Relaxed structures: Cmce LaOS(110) on P-3m1 La2O3(01-11)

2 cells of LaOS(110) on 3 of La2O3(01-11), with [1-1-2] along [10-1-1]; the film is strained by −0.6% and −3.7% in the plane and +2.2% along its normal. The learned potential PET-MAD placed the film on the substrate, for up to three pairs of terminations. DFT then relaxed up to 6 Å on each side of the interface, with the rest of the substrate held and the rest of the film rigid, and the same atoms of each slab alone.

The strained slab of Cmce LaOS(110) alone (28 La, 28 O and 28 S atoms), relaxed in r2SCAN+rVV10:
84
Lattice="5.8861 6.9629 0 -5.8861 6.9629 0 0 0 32" pbc="T T F"
S -1.27 7.906 6.768
S 4.616 7.905 6.767
La 0.843 3.059 7.068
La 0.843 10.022 7.068
O -0.555 4.506 7.795
O -0.555 11.468 7.794
O -3.705 4.576 7.863
O 2.181 4.576 7.863
S -2.742 8.261 8.232
S 3.144 8.261 8.232
La -5.11 6.236 8.66
La 0.777 6.236 8.66
La -2.134 4.148 9.503
La -2.134 11.11 9.502
S 0.105 2.018 9.771
S 0.105 8.981 9.771
O -3.604 5.807 10.516
O -0.641 5.759 10.455
O 2.282 5.807 10.516
O -0.641 12.722 10.455
S 1.578 2.536 11.153
S 1.578 9.499 11.153
La -2.1 7.39 11.392
La 3.786 7.39 11.392
La 0.847 5.291 12.317
La 0.846 12.254 12.317
S -1.346 3.179 12.559
S -1.346 10.142 12.559
O -0.645 6.899 13.204
O 5.241 6.899 13.204
O -3.577 6.937 13.265
O 2.309 6.937 13.265
S -2.876 3.697 13.907
S 3.01 3.697 13.907
La 0.815 1.584 14.15
La 0.815 8.547 14.15
La -2.127 6.461 15.081
La 3.759 6.461 15.081
S 0.065 4.347 15.325
S 0.065 11.31 15.325
O -0.635 1.11 15.967
O -3.589 8.106 16.027
O -0.635 8.073 15.967
O 2.297 8.106 16.027
S 1.596 4.867 16.671
S 1.596 11.83 16.671
La -2.097 2.754 16.914
La -2.097 9.717 16.914
La -5.04 7.631 17.843
La 0.847 7.631 17.843
S -1.346 5.519 18.084
S 4.54 5.519 18.084
O -0.645 2.276 18.73
O -0.645 9.239 18.73
O -3.577 9.277 18.791
O 2.309 9.277 18.791
S -2.876 6.037 19.433
S 3.01 6.037 19.433
La 0.815 3.924 19.675
La 0.815 10.887 19.675
La -2.121 8.782 20.593
La 3.765 8.782 20.593
S 0.071 6.67 20.822
S 0.071 13.633 20.822
O -0.621 3.403 21.473
O 2.307 3.448 21.534
O -0.621 10.365 21.473
O 2.307 10.411 21.534
S -4.33 7.208 22.203
S 1.557 7.208 22.203
La -2.092 5.063 22.469
La 3.795 5.063 22.469
La 0.889 2.972 23.331
La 0.889 9.935 23.331
S -1.472 7.9 23.698
S 4.414 7.9 23.698
O -0.52 4.635 24.103
O -0.52 11.598 24.103
O -3.67 4.721 24.173
O 2.216 4.721 24.173
La -5.076 6.159 24.877
La 0.81 6.159 24.877
S -2.915 8.241 25.198
S 2.971 8.241 25.198
